Relaxed structures: Immm Ti3B4(001) on R-3m RbLaO2(0001)

10 cells of Ti3B4(001) on 8 of RbLaO2(0001), with [010] along [1-100]; the film is strained by −0.9% and −1.8% in the plane and +0.5% along its normal. The learned potential PET-MAD placed the film on the substrate, for up to three pairs of terminations. DFT then relaxed up to 6 Å on each side of the interface, with the rest of the substrate held and the rest of the film rigid, and the same atoms of each slab alone.

The interface (80 B, 24 La, 48 O, 24 Rb and 60 Ti atoms), relaxed in r2SCAN+rVV10:
236
Lattice="-5.5835 -3.2237 0 7.4447 -12.8946 0 0 0 48" pbc="T T F"
Rb 3.526 -13.009 6.723
Rb 1.665 -9.785 6.723
Rb -0.196 -6.561 6.723
Rb -2.057 -3.338 6.723
O 3.605 -10.812 8.491
O 1.744 -7.588 8.491
O -0.117 -4.365 8.491
O -1.979 -1.141 8.491
O 1.913 -13.938 8.683
O 0.052 -10.715 8.683
O -1.809 -7.491 8.683
O -3.67 -4.267 8.683
La 5.581 -11.818 9.617
La 3.72 -8.594 9.617
La 1.859 -5.37 9.617
La -0.002 -2.147 9.617
La 3.703 -15.052 9.85
La 1.842 -11.828 9.85
La -0.02 -8.604 9.85
La -1.881 -5.38 9.85
O 5.517 -9.71 10.909
O 3.656 -6.487 10.909
O 1.795 -3.263 10.909
O -0.067 -0.039 10.909
O 3.762 -12.87 10.992
O 1.901 -9.647 10.992
O 0.04 -6.423 10.992
O -1.822 -3.199 10.992
Rb 1.861 -13.969 12.963
Rb 0 -10.745 12.963
Rb 3.722 -10.745 12.963
Rb -1.861 -7.522 12.963
Rb 1.861 -7.522 12.963
Rb -3.722 -4.298 12.963
Rb 0 -4.298 12.963
Rb -1.861 -1.075 12.963
O 1.861 -11.82 15.017
O 5.583 -11.82 15.017
O 0 -8.596 15.017
O 3.722 -8.596 15.017
O -1.861 -5.373 15.017
O 1.861 -5.373 15.017
O -3.722 -2.149 15.017
O 0 -2.149 15.017
La 3.722 -12.895 16.208
La 1.861 -9.671 16.208
La 5.584 -9.671 16.208
La 0 -6.447 16.208
La 3.722 -6.447 16.208
La -1.861 -3.224 16.208
La 1.861 -3.224 16.208
La 0 0 16.208
O 1.861 -13.969 17.4
O 0 -10.745 17.4
O 3.722 -10.745 17.4
O -1.861 -7.522 17.4
O 1.861 -7.522 17.4
O -3.722 -4.298 17.4
O 0 -4.298 17.4
O -1.861 -1.075 17.4
Rb 1.861 -11.82 19.453
Rb 5.583 -11.82 19.453
Rb 0 -8.596 19.453
Rb 3.722 -8.596 19.453
Rb -1.861 -5.373 19.453
Rb 1.861 -5.373 19.453
Rb -3.722 -2.149 19.453
Rb 0 -2.149 19.453
O 3.671 -12.924 21.427
O 1.81 -9.701 21.426
O -0.051 -6.477 21.424
O -1.913 -3.252 21.424
O 0.067 -12.855 21.524
O -1.794 -9.633 21.522
O -3.656 -6.408 21.519
O -5.518 -3.184 21.522
La 0.008 -4.293 22.549
La 3.731 -10.74 22.555
La 1.87 -7.517 22.553
La -1.853 -1.069 22.554
La 1.852 -13.974 22.813
La -0.009 -10.75 22.813
La -1.871 -7.527 22.81
La -3.733 -4.303 22.81
O 5.51 -11.863 23.716
O 3.648 -8.638 23.716
O 1.787 -5.414 23.712
O -0.074 -2.193 23.714
O 1.982 -11.749 23.908
O 0.12 -8.525 23.905
O -1.742 -5.302 23.9
O -3.602 -2.08 23.905
Rb 3.898 -12.793 25.671
Rb 2.036 -9.567 25.672
Rb 0.171 -6.337 25.66
Rb -1.686 -3.125 25.665
Ti 3.097 -14.552 29.55
Ti 1.607 -11.971 29.549
Ti 4.401 -10.358 29.55
Ti 5.891 -12.938 29.551
Ti 0.117 -9.392 29.553
Ti 2.912 -7.778 29.553
Ti -1.372 -6.814 29.552
Ti 1.424 -5.2 29.552
Ti -2.861 -4.236 29.552
Ti -0.065 -2.621 29.552
B 0.957 -14.066 30.262
B 3.748 -12.455 30.264
B -0.532 -11.487 30.262
B 2.259 -9.875 30.264
B -2.021 -8.908 30.264
B 0.77 -7.296 30.265
B -3.51 -6.329 30.265
B -0.718 -4.718 30.266
B -4.999 -3.751 30.264
B -2.207 -2.139 30.265
B 1.702 -15.355 31.163
B 4.493 -13.744 31.162
B 0.213 -12.777 31.162
B 3.004 -11.165 31.162
B -1.277 -10.198 31.164
B 1.515 -8.586 31.163
B -2.766 -7.619 31.164
B 0.026 -6.007 31.163
B -4.254 -5.04 31.164
B -1.463 -3.428 31.163
Ti 2.353 -13.26 32.04
Ti 5.144 -11.649 32.039
Ti 0.864 -10.681 32.04
Ti 3.655 -9.069 32.04
Ti -0.625 -8.102 32.04
Ti 2.166 -6.491 32.04
Ti -2.114 -5.523 32.041
Ti 0.677 -3.912 32.04
Ti -3.603 -2.944 32.04
Ti -0.812 -1.333 32.04
B 1.701 -15.355 32.935
B 4.493 -13.744 32.935
B 0.212 -12.777 32.935
B 3.004 -11.165 32.935
B -1.277 -10.198 32.936
B 1.515 -8.586 32.936
B -2.766 -7.619 32.936
B 0.026 -6.007 32.936
B -4.255 -5.04 32.936
B -1.463 -3.428 32.936
B 0.957 -14.066 33.859
B 3.748 -12.454 33.86
B -0.532 -11.487 33.859
B 2.26 -9.875 33.86
B -2.021 -8.908 33.859
B 0.771 -7.296 33.86
B -3.51 -6.329 33.86
B -0.718 -4.717 33.861
B -4.999 -3.75 33.859
B -2.207 -2.138 33.86
Ti 3.097 -14.55 34.581
Ti 5.889 -12.938 34.581
Ti 1.608 -11.971 34.581
Ti 4.4 -10.359 34.581
Ti 0.119 -9.392 34.581
Ti 2.911 -7.78 34.581
Ti -1.37 -6.813 34.581
Ti 1.422 -5.201 34.581
Ti -2.859 -4.234 34.581
Ti -0.067 -2.622 34.581
Ti 0.956 -14.067 36.363
Ti 3.748 -12.455 36.363
Ti -0.533 -11.488 36.363
Ti 2.259 -9.876 36.363
Ti -2.022 -8.909 36.363
Ti 0.77 -7.297 36.363
Ti -3.511 -6.33 36.363
Ti -0.719 -4.718 36.363
Ti -5 -3.751 36.363
Ti -2.208 -2.139 36.363
B 3.098 -14.55 37.087
B 5.89 -12.938 37.087
B 1.609 -11.971 37.087
B 4.401 -10.359 37.087
B 0.12 -9.392 37.087
B 2.912 -7.78 37.087
B -1.369 -6.813 37.087
B 1.423 -5.201 37.087
B -2.858 -4.234 37.087
B -0.066 -2.622 37.087
B 2.354 -13.26 38.002
B 5.146 -11.648 38.002
B 0.865 -10.681 38.002
B 3.657 -9.069 38.002
B -0.624 -8.102 38.002
B 2.168 -6.49 38.002
B -2.113 -5.523 38.002
B 0.679 -3.911 38.002
B -3.602 -2.944 38.002
B -0.81 -1.332 38.002
Ti 1.701 -15.355 38.902
Ti 4.493 -13.744 38.902
Ti 0.212 -12.777 38.902
Ti 3.004 -11.165 38.902
Ti -1.277 -10.198 38.902
Ti 1.515 -8.586 38.902
Ti -2.766 -7.619 38.902
Ti 0.026 -6.007 38.902
Ti -4.255 -5.04 38.902
Ti -1.463 -3.428 38.902
B 2.353 -13.26 39.775
B 5.144 -11.648 39.775
B 0.864 -10.681 39.775
B 3.655 -9.069 39.775
B -0.625 -8.102 39.775
B 2.166 -6.49 39.775
B -2.114 -5.523 39.775
B 0.678 -3.911 39.775
B -3.603 -2.944 39.775
B -0.811 -1.332 39.775
B 3.098 -14.548 40.697
B 5.89 -12.937 40.697
B 1.609 -11.97 40.697
B 4.401 -10.358 40.697
B 0.12 -9.391 40.697
B 2.912 -7.779 40.697
B -1.369 -6.812 40.697
B 1.423 -5.2 40.697
B -2.858 -4.233 40.697
B -0.066 -2.621 40.697
Ti 0.957 -14.064 41.385
Ti 3.749 -12.452 41.385
Ti -0.532 -11.485 41.385
Ti 2.26 -9.874 41.385
Ti -2.021 -8.906 41.385
Ti 0.771 -7.295 41.385
Ti -3.51 -6.328 41.385
Ti -0.718 -4.716 41.385
Ti -4.999 -3.749 41.385
Ti -2.207 -2.137 41.385

The strained slab of Immm Ti3B4(001) alone (80 B and 60 Ti atoms), relaxed in r2SCAN+rVV10:
140
Lattice="-5.5835 -3.2237 0 7.4447 -12.8946 0 0 0 25.6" pbc="T T F"
Ti 3.097 -14.552 6.88
Ti 5.888 -12.94 6.88
Ti 1.608 -11.973 6.88
Ti 4.399 -10.361 6.88
Ti 0.119 -9.394 6.88
Ti 2.91 -7.782 6.88
Ti -1.37 -6.815 6.88
Ti 1.422 -5.203 6.88
Ti -2.859 -4.236 6.88
Ti -0.068 -2.624 6.88
B 0.956 -14.068 7.588
B 3.748 -12.456 7.588
B -0.533 -11.489 7.588
B 2.259 -9.877 7.588
B -2.022 -8.91 7.588
B 0.77 -7.298 7.588
B -3.511 -6.331 7.588
B -0.719 -4.72 7.588
B -5 -3.752 7.588
B -2.208 -2.141 7.588
B 1.701 -15.358 8.49
B 4.492 -13.746 8.49
B 0.212 -12.779 8.49
B 3.003 -11.167 8.49
B -1.277 -10.2 8.49
B 1.514 -8.588 8.49
B -2.766 -7.621 8.49
B 0.025 -6.009 8.49
B -4.255 -5.042 8.49
B -1.463 -3.43 8.49
Ti 2.352 -13.262 9.368
Ti 5.144 -11.65 9.368
Ti 0.863 -10.683 9.368
Ti 3.655 -9.072 9.368
Ti -0.626 -8.104 9.368
Ti 2.166 -6.493 9.368
Ti -2.115 -5.525 9.368
Ti 0.677 -3.914 9.368
Ti -3.604 -2.947 9.368
Ti -0.812 -1.335 9.368
B 1.701 -15.358 10.264
B 4.492 -13.746 10.264
B 0.212 -12.779 10.264
B 3.003 -11.167 10.264
B -1.277 -10.2 10.264
B 1.514 -8.588 10.264
B -2.766 -7.621 10.264
B 0.025 -6.009 10.264
B -4.255 -5.042 10.264
B -1.463 -3.43 10.264
B 0.956 -14.068 11.188
B 3.748 -12.456 11.188
B -0.533 -11.489 11.188
B 2.259 -9.877 11.188
B -2.022 -8.91 11.188
B 0.77 -7.298 11.188
B -3.511 -6.331 11.188
B -0.719 -4.72 11.188
B -5 -3.752 11.188
B -2.208 -2.141 11.188
Ti 3.096 -14.552 11.909
Ti 5.888 -12.94 11.909
Ti 1.608 -11.973 11.909
Ti 4.399 -10.361 11.909
Ti 0.119 -9.394 11.909
Ti 2.91 -7.782 11.909
Ti -1.37 -6.815 11.909
Ti 1.421 -5.203 11.909
Ti -2.859 -4.236 11.909
Ti -0.068 -2.624 11.909
Ti 0.956 -14.069 13.691
Ti 3.747 -12.457 13.691
Ti -0.533 -11.49 13.691
Ti 2.259 -9.878 13.691
Ti -2.022 -8.911 13.691
Ti 0.77 -7.299 13.691
Ti -3.511 -6.332 13.691
Ti -0.719 -4.72 13.691
Ti -5 -3.753 13.691
Ti -2.208 -2.141 13.691
B 3.097 -14.552 14.414
B 5.889 -12.94 14.414
B 1.608 -11.973 14.414
B 4.4 -10.361 14.414
B 0.12 -9.394 14.414
B 2.911 -7.782 14.414
B -1.369 -6.815 14.414
B 1.422 -5.203 14.414
B -2.858 -4.236 14.414
B -0.067 -2.624 14.414
B 2.353 -13.262 15.33
B 5.145 -11.65 15.33
B 0.864 -10.683 15.33
B 3.656 -9.071 15.33
B -0.625 -8.104 15.33
B 2.167 -6.492 15.33
B -2.114 -5.525 15.33
B 0.678 -3.913 15.33
B -3.603 -2.946 15.33
B -0.811 -1.334 15.33
Ti 1.701 -15.358 16.23
Ti 4.492 -13.746 16.23
Ti 0.212 -12.779 16.23
Ti 3.003 -11.167 16.23
Ti -1.277 -10.2 16.23
Ti 1.515 -8.588 16.23
Ti -2.766 -7.621 16.23
Ti 0.026 -6.009 16.23
Ti -4.255 -5.042 16.23
Ti -1.463 -3.43 16.23
B 2.352 -13.262 17.103
B 5.144 -11.65 17.103
B 0.863 -10.683 17.103
B 3.655 -9.071 17.103
B -0.626 -8.104 17.103
B 2.166 -6.492 17.103
B -2.115 -5.525 17.103
B 0.677 -3.913 17.103
B -3.604 -2.946 17.103
B -0.812 -1.334 17.103
B 3.098 -14.551 18.025
B 5.889 -12.939 18.025
B 1.609 -11.972 18.025
B 4.4 -10.36 18.025
B 0.12 -9.393 18.025
B 2.912 -7.781 18.025
B -1.369 -6.814 18.025
B 1.422 -5.202 18.025
B -2.858 -4.235 18.025
B -0.066 -2.623 18.025
Ti 0.957 -14.066 18.712
Ti 3.749 -12.455 18.712
Ti -0.532 -11.487 18.712
Ti 2.259 -9.876 18.712
Ti -2.021 -8.909 18.712
Ti 0.771 -7.297 18.712
Ti -3.51 -6.33 18.712
Ti -0.718 -4.718 18.712
Ti -4.999 -3.751 18.712
Ti -2.207 -2.139 18.712
